Relaxed crystal structures

NbO(AsO4) (Pnma), relaxed in r2SCAN:
{"group": "Pnma", "cell": {"a": 11.673, "b": 5.515, "c": 6.879}, "sites": [["Nb", "4c", 0.0589, 0.25, 0.3395], ["As", "4c", 0.3462, 0.25, 0.5276], ["O", "4b", 0, 0, 0.5], ["O", "8d", 0.1224, 0.0003, 0.1519], ["O", "4c", 0.2049, 0.25, 0.4821], ["O", "4c", 0.9137, 0.25, 0.1874]]}

NbO(AsO4) (P4/nmm), relaxed in r2SCAN:
{"group": "P4/nmm", "origin": 2, "cell": {"a": 6.684, "c": 4.082}, "sites": [["Nb", "2c", 0.25, 0.25, 0.2898], ["As", "2a", 0.75, 0.25, 0], ["O", "2c", 0.25, 0.25, 0.7239], ["O", "8i", 0.25, 0.955, 0.2348]]}
